Relaxed structures: amorphous SiO2/HfO2 with an oxide layer of 75% Te and 25% Nb

Each slab has the added oxide between SiO2 below and HfO2 above. Learned potentials melted, quenched and relaxed it. DFT then relaxed only its middle, for up to 12 steps.

A slab (Hf24Nb2O113Si24Te6), relaxed in r2SCAN:
169
Lattice="10.5 0 0 0 10.5 0 0 0 30" pbc="T T F"
O 0.204 5.249 5.218
O 2.096 7.242 5.351
O 9.776 2.42 5.472
O 7.091 1.838 5.618
O 10 7.893 5.573
O 7.37 8.236 5.556
O 4.869 7.239 5.687
O 8.949 10.359 5.681
Si 0.604 6.722 5.838
Si 8.625 1.405 6.104
Si 10.411 3.842 6.054
O 4.255 3.054 6.223
Si 3.409 7.758 6.196
Si 8.78 8.806 6.154
O 3.461 9.398 6.22
Si 6.324 7.329 6.408
Si 5.748 2.313 6.505
O 1.421 3.504 6.637
O 7.015 5.874 6.598
O 5.224 0.851 7.027
O 9.135 4.276 6.967
Si 2.862 2.906 7.144
O 2.651 1.291 7.213
Si 3.783 0.12 7.251
O 6.499 3.457 7.377
Si 7.624 4.631 7.421
O 0.657 6.54 7.455
O 8.755 1.414 7.747
O 3.221 7.095 7.674
O 8.639 8.682 7.803
O 6.136 8.044 7.872
Si 1.826 6.92 8.497
O 3.176 3.6 8.602
O 3.758 9.966 8.712
Si 7.291 8.768 8.762
O 7.843 4.937 8.985
O 7.026 10.352 9.01
Si 8.073 1.171 9.199
O 1.881 5.629 9.487
O 1.301 8.049 9.527
O 7.203 2.434 9.784
Si 2.308 4.125 9.848
O 1.048 3.108 10.105
O 7.389 7.905 10.09
O 9.432 1.227 10.155
Si 7.704 3.939 10.254
Si 3.901 10.079 10.345
Si 10.226 2.507 10.842
O 4.011 1.103 10.853
O 9.157 3.726 10.944
O 5.206 9.22 10.907
O 3.339 4.239 11.078
Si 1.347 8.464 11.101
O 2.605 9.466 11.126
O 6.714 4.646 11.305
Si 6.583 8.498 11.38
O 10.432 9.168 11.505
O 7.701 9.579 11.896
O 1.624 7.296 12.225
O 0.187 2.053 12.323
O 6.301 7.196 12.269
Si 9.176 9.304 12.542
Si 3.633 4.317 12.65
Si 6.41 5.608 12.578
Te 4.971 1.332 12.666
O 4.927 5.19 13.064
O 3.857 2.809 13.182
O 2.354 5.005 13.369
O 9.042 7.996 13.443
O 9.438 0.064 13.545
O 3.8 0.269 13.631
Si 1.827 6.513 13.641
Si 10.204 1.48 13.75
O 7.553 5.41 13.703
O 6.484 2.098 13.948
O 6.213 9.461 14.18
O 9.246 2.545 14.498
O 0.469 6.398 14.549
Te 2.063 10.067 14.585
O 1.041 1.211 14.669
Hf 8.898 6.46 14.695
O 2.808 7.257 14.74
Te 7.519 2.624 15.445
Nb 7.136 9.477 15.619
O 0.827 9.085 15.858
O 7.561 0.794 16.031
O 7.941 7.685 15.973
O 3.134 10.367 16.086
O 9.133 5.204 16.261
Hf 1.664 7.38 16.394
O 5.122 2.692 16.696
Te 10.259 3.901 17.024
O 6.086 5.42 16.969
O 5.962 8.962 16.971
O 8.81 2.727 17.284
Te 4.5 4.381 17.282
O 1.175 5.66 17.278
Hf 3.869 1.119 17.436
O 2.595 2.523 17.715
Nb 6.593 7.219 17.733
O 2.328 7.812 18.207
O 5.285 0.843 18.89
O 10.185 4.385 18.905
O 5.162 7.255 18.853
O 7.933 7.345 18.868
O 2.856 0.351 19.064
O 4.869 4.075 19.076
O 0.338 0.464 19.253
O 7.873 0.451 19.304
Hf 1.356 5.959 19.34
O 0.114 7.626 19.359
Te 6.911 2.023 19.464
Hf 1.484 9.252 19.541
Hf 1.722 2.108 19.636
O 2.143 4.098 19.719
O 3.001 6.211 20.517
Hf 4.347 0.341 20.707
Hf 9.387 0.381 20.737
O 3.125 9.059 20.708
O 8.386 2.397 20.772
Hf 9.425 4.143 20.844
Hf 3.876 4.314 20.834
Hf 9.161 7.431 20.776
Hf 4.554 7.537 20.776
O 3.257 2.163 20.899
O 8.223 5.641 20.919
O 5.832 1.938 21.106
O 8.416 9.185 21.056
O 0.389 2.326 21.174
O 0.332 5.721 21.165
O 5.588 9.271 21.211
O 5.372 5.704 21.272
O 0.459 9.356 21.252
O 4.468 0.488 22.862
O 9.72 0.49 22.861
O 4.468 3.989 22.863
O 9.719 3.988 22.858
O 4.469 7.488 22.86
O 9.718 7.494 22.86
O 1.748 0.493 23.055
O 6.997 0.486 23.06
O 1.747 3.992 23.057
O 6.995 3.985 23.057
O 1.746 7.494 23.052
O 6.996 7.49 23.058
Hf 0.633 2.242 23.343
Hf 5.882 2.236 23.347
Hf 0.633 5.743 23.34
Hf 5.883 5.737 23.345
Hf 0.63 9.243 23.341
Hf 5.882 9.238 23.346
Hf 3.216 0.49 24.447
Hf 8.47 0.487 24.448
Hf 3.219 3.99 24.448
Hf 8.47 3.987 24.444
Hf 3.216 7.491 24.444
Hf 8.469 7.49 24.446
O 4.513 2.238 24.82
O 9.764 2.241 24.817
O 4.515 5.742 24.82
O 9.765 5.742 24.814
O 4.507 9.238 24.814
O 9.76 9.243 24.816
O 2.071 2.242 24.872
O 7.323 2.239 24.874
O 2.073 5.743 24.867
O 7.325 5.737 24.869
O 2.066 9.242 24.871
O 7.318 9.239 24.879

A slab (Hf24Nb2O113Si24Te6), relaxed in r2SCAN:
169
Lattice="10.5 0 0 0 10.5 0 0 0 30" pbc="T T F"
O 7.592 0.254 5.313
O 5.003 0.852 5.303
O 8.409 8.034 5.318
O 10.147 10.115 5.539
O 2.281 0.068 5.589
O 7.334 5.437 5.69
O 4.732 4.597 5.753
Si 8.635 9.6 5.84
O 6.743 2.852 5.858
Si 6.46 1.243 5.973
O 2.041 4.934 6.026
Si 3.574 0.929 6.101
O 3.147 2.494 6.056
O 9.927 5.965 6.123
Si 8.407 6.592 6.148
Si 6.264 4.363 6.308
Si 3.355 4.049 6.441
Si 0.918 10.482 6.487
Si 0.693 5.272 6.894
O 0.814 1.424 7.21
O 8.428 9.501 7.45
O 3.861 0.274 7.577
O 6.341 0.931 7.566
O 0.218 3.897 7.559
O 7.872 6.981 7.641
O 0.94 9.397 7.691
O 5.873 8.886 7.756
O 6.105 4.55 7.94
O 3.555 4.084 8.067
O 1.153 6.205 8.122
Si 7.405 8.448 8.145
Si 5.293 10.36 8.218
Si 0.314 2.493 8.3
O 9.287 2.164 8.693
Si 4.897 4.13 8.98
Si 0.61 9.445 9.274
O 1.232 2.488 9.638
O 5.312 2.759 9.685
Si 1.109 6.568 9.699
O 9.8 10.313 9.689
O 5.252 0.132 9.784
O 0.271 7.96 9.797
O 7.407 8.483 9.814
Si 9.051 1.235 10.004
O 4.749 5.283 10.043
O 1.937 9.944 10.07
O 7.495 1.243 10.342
O 2.597 6.806 10.302
Si 5.907 1.482 10.436
O 4.941 7.876 10.443
O 0.38 5.528 10.654
Si 4.096 6.538 10.785
Si 6.375 8.281 11.085
Si 0.878 2.348 11.239
O 9.845 1.786 11.301
Si 2.196 10.195 11.653
O 1.853 1.248 11.935
O 5.385 1.501 11.951
O 1.045 3.65 12.101
O 6.794 7.078 12.115
O 6.252 9.546 12.119
O 3.684 9.909 12.175
Si 0.229 5.16 12.26
O 4.351 6.163 12.347
O 9.231 4.534 12.453
O 1.209 9.221 12.517
Si 5.094 0.075 12.677
O 10.071 6.891 12.693
Te 9.865 8.689 12.679
O 6.627 4.653 13.023
Si 5.849 6.065 13.027
O 1.316 5.484 13.511
Si 8.131 4.285 13.596
O 8.195 2.688 14.04
O 5.05 0.353 14.247
O 3.134 3.189 14.539
O 9.871 9.188 14.479
O 5.529 6.504 14.571
O 8.462 5.18 14.867
Te 0.726 1.083 14.986
Nb 1.765 4.414 14.987
Te 4.6 8.161 15.064
O 2.458 0.624 15.362
Hf 4.221 1.787 15.438
O 0.645 2.9 15.537
O 2.794 7.847 15.472
O 6.01 2.754 15.567
O 7.749 0.435 15.804
Te 7.791 2.332 15.925
O 7.995 7.742 16.055
O 2.891 5.213 16.207
O 0.406 5.525 16.153
Hf 8.973 9.361 16.365
O 10.464 0.528 16.628
Hf 8.938 6.101 16.574
O 5.219 8.176 16.762
Hf 1.856 6.794 16.938
O 0.012 7.987 17.022
O 7.561 4.706 17.282
O 4.185 1.705 17.372
Te 5.898 4.453 18.118
O 6.557 2.518 18.371
O 3.345 6.862 18.401
O 9.012 9.706 18.488
O 9.321 2.542 18.571
O 8.877 6.716 18.61
O 6.328 9.817 18.585
O 6.117 6.345 18.68
O 3.811 9.79 18.694
O 0.923 6.407 18.779
O 1.007 9.639 18.816
Hf 5.192 0.921 18.935
Hf 10.339 0.918 18.864
Hf 5.094 8.109 18.866
Nb 10.419 8.016 19.145
O 6.609 4.386 19.936
O 1.455 1.336 20.019
Hf 7.998 2.789 20.057
Te 2.65 3.077 20.174
Hf 7.693 6.227 20.159
Hf 2.468 6.324 20.183
Hf 2.531 9.832 20.176
Hf 7.681 9.796 20.17
O 1.367 4.404 20.291
O 6.718 1.081 20.403
O 6.619 8.061 20.377
O 9.247 0.893 20.578
O 3.966 0.996 20.614
O 3.879 4.664 20.62
O 1.321 8.027 20.573
O 3.877 8.035 20.611
O 9.178 8.144 20.636
O 8.939 4.587 20.672
O 2.761 2.814 22.263
O 8.009 2.818 22.274
O 2.758 6.318 22.268
O 8.005 6.32 22.28
O 2.756 9.81 22.263
O 8.004 9.813 22.276
O 0.037 2.816 22.469
O 5.29 2.814 22.465
O 0.034 6.316 22.468
O 5.288 6.314 22.461
O 0.033 9.811 22.472
O 5.285 9.811 22.47
Hf 4.176 1.062 22.747
Hf 4.174 4.563 22.746
Hf 4.171 8.062 22.749
Hf 9.424 1.063 22.758
Hf 9.422 4.564 22.761
Hf 9.418 8.064 22.763
Hf 1.514 2.812 23.852
Hf 6.759 2.812 23.858
Hf 1.509 6.312 23.854
Hf 6.754 6.313 23.861
Hf 1.513 9.81 23.853
Hf 6.758 9.811 23.861
O 2.807 1.06 24.217
O 8.054 1.065 24.229
O 2.808 4.559 24.221
O 8.054 4.56 24.235
O 2.807 8.065 24.227
O 8.054 8.067 24.241
O 0.367 1.063 24.281
O 5.612 1.064 24.28
O 0.366 4.566 24.283
O 5.611 4.566 24.278
O 0.365 8.06 24.285
O 5.611 8.06 24.28

A slab (Hf24Nb2O113Si24Te6), relaxed in r2SCAN:
169
Lattice="10.5 0 0 0 10.5 0 0 0 30" pbc="T T F"
O 1.678 7.81 5.121
O 2.26 10.498 5.354
O 1.025 2.388 5.564
O 1.518 5.007 5.619
O 9.948 6.637 5.586
O 4.038 8.484 5.773
O 7.526 5.428 5.892
Si 1.042 6.544 5.903
Si 2.509 8.99 5.879
Si 2.102 1.363 6.229
O 3.497 2.172 6.219
O 5.747 3.474 6.294
Si 0.705 3.779 6.339
O 9.637 4.157 6.312
O 5.216 6.1 6.254
O 5.687 0.768 6.379
Si 9.001 5.64 6.441
Si 6.244 4.941 6.74
Si 4.978 2.168 6.833
Si 4.938 7.596 6.782
O 6.199 8.6 7.054
O 2.074 9.091 7.432
O 1.365 6.654 7.502
Si 6.011 10.142 7.52
O 1.629 1.094 7.778
O 0.963 3.523 7.941
O 8.922 6.267 7.933
O 4.189 7.248 8.15
O 7.383 0.137 8.188
O 9.574 1.588 8.237
O 6.573 4.87 8.347
Si 1.471 7.997 8.427
O 4.911 2.234 8.477
O 4.709 10.22 8.546
Si 0.591 2.062 8.581
O 10.448 8.305 8.854
O 7.365 2.547 8.973
Si 8.236 1.189 9.056
Si 9.37 7.153 9.249
Si 4.626 0.981 9.525
Si 6.719 3.854 9.582
Si 3.744 7.002 9.673
O 3.523 5.393 9.755
O 2.328 7.759 9.758
O 8.309 8.094 10.076
O 3.205 1.014 10.227
O 0.813 2.058 10.169
O 9.996 6.167 10.403
O 5.753 0.766 10.648
O 8.349 0.873 10.64
O 5.404 3.738 10.56
O 7.832 4.346 10.684
Si 3.971 4.427 10.95
O 4.749 7.413 10.885
Si 2.159 1.907 11.042
O 2.842 3.355 11.265
Si 7.043 0.517 11.574
Si 8.694 8.672 11.587
O 10.146 9.396 11.812
Si 9.985 6.271 12.037
O 7.377 9.516 12.06
O 6.624 6.158 12.198
O 2.488 8.977 12.205
O 4.185 5.283 12.311
Si 5.048 6.686 12.324
O 1.789 1.356 12.486
Te 7.473 4.524 12.537
O 8.87 7.357 12.523
O 9.314 4.903 12.713
O 0.9 6.601 12.686
O 6.788 1.486 12.85
Te 1.061 8.76 13.225
O 4.22 1.099 13.558
O 4.864 7.468 13.676
Si 2.609 1.086 13.885
Si 5.705 1.454 14.1
Te 1.614 4.104 14.15
O 1.932 10.325 14.574
O 5.78 2.954 14.726
O 2.36 2.456 14.763
O 0.052 3.897 15.115
O 6.198 0.365 15.155
O 2.855 5.019 15.264
O 6.183 5.502 15.404
Hf 4.908 7.115 15.658
O 3.16 8.112 15.907
Te 6.086 3.852 16.428
O 7.93 3.575 16.483
O 5.999 8.47 16.54
Nb 6.108 10.334 16.987
O 3.929 0.014 17.145
Hf 9.863 3.889 17.143
O 0.968 5.118 17.162
Te 2.455 9.278 17.196
Nb 2.744 4.759 17.289
O 4.172 6.089 17.334
O 7.741 0.193 17.629
O 5.777 1.827 17.564
O 3.314 3.04 17.578
O 0.159 2.329 17.893
O 2.994 8.248 18.736
O 9.366 4.829 18.82
Hf 4.035 1.491 18.88
O 8.836 8.509 18.932
O 2.251 0.161 19.115
O 5.631 10.405 19.11
O 2.599 5.299 19.197
O 5.746 5.197 19.262
O 5.911 7.834 19.285
Hf 7.326 1.232 19.459
Hf 4.228 6.536 19.5
Te 7.703 7.112 19.45
Hf 0.715 1.482 19.626
O 9.344 0.62 19.661
O 2.632 2.507 20.005
O 5.42 2.309 20.111
O 7.836 2.998 20.306
O 0.605 8.294 20.586
Hf 9.361 4.365 20.732
Hf 2.334 9.241 20.732
Hf 9.468 9.38 20.747
O 0.349 3.006 20.833
Hf 6.026 4.064 20.808
Hf 2.135 4.235 20.877
Hf 5.646 9.278 20.857
O 4 7.943 21.01
O 7.661 8.084 21.111
O 4.053 0.043 21.229
O 7.322 0.147 21.175
O 4.085 5.154 21.249
O 0.717 0.186 21.301
O 7.617 5.376 21.296
O 0.558 5.452 21.302
O 2.319 4.209 22.934
O 5.821 4.209 22.935
O 9.321 4.211 22.937
O 2.321 9.459 22.923
O 5.818 9.462 22.924
O 9.321 9.465 22.922
O 2.32 1.486 23.118
O 5.82 1.486 23.121
O 9.32 1.49 23.119
O 2.321 6.733 23.129
O 5.821 6.734 23.127
O 9.321 6.736 23.117
Hf 0.569 0.371 23.405
Hf 4.069 0.37 23.403
Hf 7.57 0.372 23.404
Hf 0.569 5.619 23.418
Hf 4.07 5.619 23.419
Hf 7.571 5.619 23.419
Hf 2.32 2.952 24.513
Hf 5.82 2.951 24.515
Hf 9.32 2.952 24.517
Hf 2.321 8.208 24.51
Hf 5.821 8.208 24.51
Hf 9.321 8.207 24.504
O 0.57 1.802 24.936
O 4.068 1.803 24.934
O 7.57 1.803 24.938
O 0.571 4.245 24.89
O 4.069 4.245 24.888
O 7.569 4.245 24.892
O 0.566 7.058 24.939
O 4.071 7.058 24.942
O 7.574 7.059 24.939
O 0.569 9.498 24.876
O 4.068 9.499 24.877
O 7.567 9.498 24.873

A slab (Hf24Nb2O113Si24Te6), relaxed in r2SCAN:
169
Lattice="10.5 0 0 0 10.5 0 0 0 30" pbc="T T F"
O 0.426 2.668 5.122
O 3.056 2.138 5.245
O 5.72 2.302 5.187
O 8.345 2.953 5.275
O 6.562 4.777 5.753
Si 6.883 3.196 5.883
Si 4.426 1.811 6.035
Si 9.728 3.36 5.983
Si 1.737 2.535 6.078
O 10.031 4.957 6.108
O 4.343 6.039 6.077
O 3.531 8.483 6.156
O 1.696 6.511 6.256
O 4.562 0.267 6.412
Si 3.181 6.99 6.657
O 1.871 3.975 6.847
Si 5.746 5.693 6.802
Si 0.891 5.282 6.948
O 1.403 1.349 7.154
O 6.633 6.939 7.29
Si 4.098 9.515 7.278
O 4.299 2.592 7.458
O 6.863 2.815 7.477
O 9.836 2.84 7.537
O 9.449 0.381 8.012
Si 0.095 1.511 8.11
O 5.412 4.876 8.163
O 5.341 8.984 8.167
Si 5.512 3.273 8.277
O 3.284 7.019 8.292
O 7.892 8.933 8.339
O 2.936 9.624 8.43
O 0.522 5.616 8.486
Si 6.588 8.017 8.494
Si 8.431 10.255 9.138
Si 2.809 8.226 9.283
O 0.613 1.593 9.645
O 7.346 0.868 9.686
O 5.423 2.647 9.718
O 1.391 7.705 9.829
O 6.559 7.315 9.935
Si 0.924 6.135 9.959
O 3.75 8.536 10.544
O 9.1 9.784 10.53
Si 6.156 1.51 10.595
O 2.012 5.217 10.746
O 10.029 6.211 10.766
O 5.166 0.282 10.928
O 2.54 0.366 11.115
Si 1.246 1.364 11.117
O 6.417 5.022 11.266
Si 3.851 9.948 11.321
Si 6.625 6.615 11.387
O 1.693 2.784 11.726
O 6.41 2.418 11.931
O 4.096 3.888 11.871
Si 2.493 4.211 11.979
O 0.16 0.632 12.095
Si 9.627 6.953 12.13
Si 9.586 9.896 12.081
Si 5.693 3.904 12.238
O 8.008 6.999 12.169
O 5.447 7.25 12.283
O 10.255 8.43 12.334
O 4.003 9.454 12.864
O 8.447 10.078 13.229
O 10.307 6.121 13.327
O 2.156 4.772 13.439
Si 4.915 8.22 13.436
O 5.95 4.279 13.776
O 8.872 3.988 14.094
O 6.128 8.949 14.199
Te 2.759 1.031 14.368
O 3.975 7.336 14.409
O 1.696 9.996 14.671
Te 10.342 5.031 14.825
Te 7.883 8.912 14.843
Te 7.393 3.188 15.054
Te 3.562 5.625 15.22
O 4.183 0.315 15.35
O 9.236 6.214 15.708
O 2.027 6.544 15.839
O 2.392 2.098 15.871
O 7.64 10.357 15.926
Hf 2.103 8.803 16.217
O 7.056 4.585 16.304
O 8.557 2.429 16.409
O 6.987 7.621 16.644
O 4.783 2.948 16.758
O 0.234 8.503 16.845
O 4.646 5.77 16.857
O 3.909 8.476 16.888
Nb 3.855 1.276 17.203
Hf 7.88 0.96 17.635
Hf 8.434 6.552 17.565
O 2.319 10.376 17.552
O 5.568 0.552 17.672
O 9.721 0.263 17.882
Nb 5.844 4.041 17.893
Hf 5.204 7.537 17.869
Si 10.076 9.23 18.137
O 10.212 5.911 18.252
O 6.846 2.645 18.532
O 8.798 8.323 18.605
Te 1.5 5.732 18.782
O 7.224 5.562 18.886
O 3.46 1.641 18.987
O 1.169 3.948 19.199
O 4.578 4.268 19.207
O 6.109 8.641 19.293
O 0.698 9.104 19.336
O 4.064 6.983 19.478
O 7.614 0.19 19.562
Hf 2.14 0.076 19.724
Hf 5.63 0.418 19.793
O 3.978 9.764 19.898
O 1.27 6.463 20.488
O 1.086 1.506 20.587
Hf 7.736 8.768 20.727
O 9.012 7.089 20.936
O 5.22 1.822 21.032
Hf 7.703 5.538 20.988
Hf 4.651 8.115 20.953
Hf 0.681 3.327 21.073
Hf 4.377 3.506 21.067
O 6.426 7.115 21.238
Hf 0.402 8.164 21.193
O 9.392 4.354 21.449
O 2.122 9.361 21.458
O 9.463 9.558 21.52
O 6.018 9.694 21.541
O 2.462 4.114 21.567
O 5.993 4.524 21.569
O 0.684 3.109 23.202
O 4.186 3.109 23.199
O 7.694 3.107 23.203
O 0.683 8.36 23.192
O 4.185 8.361 23.192
O 7.689 8.356 23.194
O 0.683 0.387 23.386
O 4.188 0.387 23.388
O 7.687 0.384 23.384
O 0.682 5.634 23.394
O 4.183 5.633 23.395
O 7.686 5.633 23.395
Hf 2.431 4.52 23.685
Hf 5.934 4.521 23.686
Hf 9.434 4.516 23.689
Hf 2.433 9.773 23.672
Hf 5.936 9.77 23.676
Hf 9.435 9.767 23.672
Hf 7.687 1.849 24.781
Hf 0.683 1.852 24.782
Hf 4.186 1.856 24.781
Hf 0.682 7.108 24.778
Hf 4.182 7.109 24.779
Hf 7.685 7.106 24.781
O 2.431 8.4 25.145
O 2.434 0.706 25.201
O 5.939 0.705 25.204
O 9.433 0.7 25.202
O 2.436 3.147 25.156
O 5.934 3.147 25.156
O 9.435 3.144 25.164
O 2.431 5.959 25.209
O 5.934 5.961 25.208
O 9.432 5.957 25.212
O 5.93 8.402 25.151
O 9.434 8.399 25.15

A slab (Hf24Nb2O113Si24Te6), relaxed in r2SCAN:
169
Lattice="10.5 0 0 0 10.5 0 0 0 30" pbc="T T F"
O 8.34 2.939 5.156
O 9.342 5.638 5.396
O 2.795 9.296 5.586
O 4.373 0.968 5.744
O 0.24 7.899 5.72
O 0.444 3.66 5.754
Si 9.357 4.074 5.842
O 2.63 5.498 5.861
O 7.881 7.636 6.117
O 5.598 9.187 6.166
O 5.832 3.13 6.285
Si 9.432 7.019 6.263
Si 4.148 9.952 6.292
O 2.979 3.093 6.361
Si 1.805 4.212 6.486
O 5.072 6.774 6.454
Si 1.552 8.604 6.459
Si 4.413 2.364 6.593
Si 7.42 2.819 6.564
Si 6.339 7.835 6.731
Si 3.541 6.37 6.909
O 8.438 3.956 7.24
O 2.469 7.542 7.324
O 0.802 9.751 7.323
O 7.462 1.465 7.498
O 9.897 6.681 7.803
O 1.189 4.68 7.943
O 3.784 10.035 7.884
O 4.423 2.023 8.181
O 3.766 5.393 8.184
O 6.7 7.83 8.308
O 9.77 1.144 8.548
Si 0.62 0.262 8.562
O 1.883 1.278 8.562
Si 3.447 0.871 8.746
Si 0.252 5.694 8.804
Si 8.202 1.289 8.952
O 7.666 10.289 9.29
O 5.66 3.726 9.401
Si 4.463 4.854 9.571
Si 6.971 8.859 9.608
O 1.193 6.662 9.697
O 9.804 4.921 9.873
O 7.899 2.463 9.999
O 0.76 9.966 9.967
O 3.591 0.441 10.274
O 3.245 4.146 10.413
Si 6.393 2.83 10.548
O 5.196 5.936 10.543
O 5.634 9.241 10.483
O 8.045 8.173 10.604
O 5.858 1.354 10.912
Si 4.922 0.073 11.098
O 7.559 5.637 11.235
Si 9.069 5.225 11.29
Si 1.132 6.806 11.287
Si 0.929 9.667 11.532
O 9.947 6.766 11.683
O 1.694 8.234 11.715
O 6.327 3.65 11.919
Si 5.933 5.286 11.949
Si 8.92 8.166 11.947
Si 2.984 4.472 11.999
O 9.915 9.428 12.049
O 1.845 5.653 12.074
O 9.513 4.193 12.429
O 1.754 0.157 12.483
O 4.339 4.998 12.646
O 4.427 10.393 12.625
O 2.366 3.242 12.815
O 8.218 7.984 13.33
O 6.336 6.008 13.355
Si 3.038 0.05 13.505
Te 4.172 7.618 13.944
Te 8.713 3.416 14.103
O 10.45 2.576 14.281
O 3.062 9.176 14.4
O 2.945 1.327 14.467
Nb 1.757 2.894 14.634
O 1.662 4.861 14.793
Hf 7.32 6.958 14.761
O 8.687 5.138 14.865
O 5.707 8.211 14.858
O 3.65 6.503 15.305
O 8.697 2.981 16.139
O 8.745 7.383 16.158
O 1.396 7.602 16.338
O 8.466 0 16.479
O 1.994 2.928 16.505
Te 1.941 5.763 16.461
O 1.369 0.16 16.565
O 6.719 5.711 16.556
O 0.198 5.293 17.007
Hf 8.771 5.357 17.23
O 3.806 8.632 17.282
Nb 1.798 9.188 17.413
Te 8.38 1.609 17.454
O 6.513 8.721 17.526
Te 5.097 9.964 17.493
Hf 8.544 8.707 17.602
Te 5.244 5.717 17.791
O 10.094 1.41 18.223
O 10.421 9.196 18.227
O 3.164 0.426 18.29
Hf 1.673 2.036 18.316
O 5.529 3.93 18.296
O 8.495 3.908 18.557
O 8.557 6.814 18.72
O 3.178 3.11 19.265
O 5.905 6.568 19.272
O 8.28 10.117 19.315
O 2.049 8.824 19.382
O 5.289 10.128 19.437
O 0.665 3.284 19.611
Hf 10.261 10.344 20.005
O 1.504 0.802 20.124
O 1.718 5.889 20.122
Hf 5.253 3.3 20.227
O 6.861 1.969 20.331
Hf 3.332 10.387 20.322
Hf 8.554 3.335 20.466
Hf 7.582 6.477 20.504
Hf 2.127 4.036 20.664
O 6.818 4.566 20.693
Hf 6.94 10.318 20.732
Hf 1.765 7.594 20.937
O 7.044 8.393 20.943
O 9.391 1.451 21.036
O 4.284 1.54 21.082
O 4.1 4.75 21.074
O 9.27 5.149 21.072
O 3.669 8.553 21.148
O 10.404 8.599 21.059
O 2.83 3.31 22.67
O 8.082 3.31 22.66
O 2.831 6.809 22.672
O 8.082 6.809 22.66
O 2.83 10.311 22.671
O 8.081 10.311 22.661
O 0.109 3.307 22.861
O 5.356 3.305 22.866
O 0.11 6.807 22.859
O 5.356 6.804 22.864
O 0.108 10.305 22.862
O 5.356 10.305 22.866
Hf 9.495 1.556 23.146
Hf 9.495 5.056 23.145
Hf 9.496 8.555 23.145
Hf 4.243 1.556 23.158
Hf 4.243 5.055 23.157
Hf 4.244 8.555 23.156
Hf 6.832 3.304 24.247
Hf 6.832 6.804 24.247
Hf 6.832 10.304 24.248
Hf 1.578 3.305 24.253
Hf 1.577 6.805 24.253
Hf 1.578 10.304 24.253
O 2.872 1.559 24.63
O 8.125 1.558 24.618
O 2.872 5.056 24.629
O 8.125 5.057 24.616
O 2.873 8.558 24.627
O 8.124 8.557 24.615
O 0.431 1.555 24.674
O 5.685 1.554 24.679
O 0.431 5.057 24.675
O 5.685 5.055 24.678
O 0.431 8.554 24.675
O 5.685 8.554 24.678
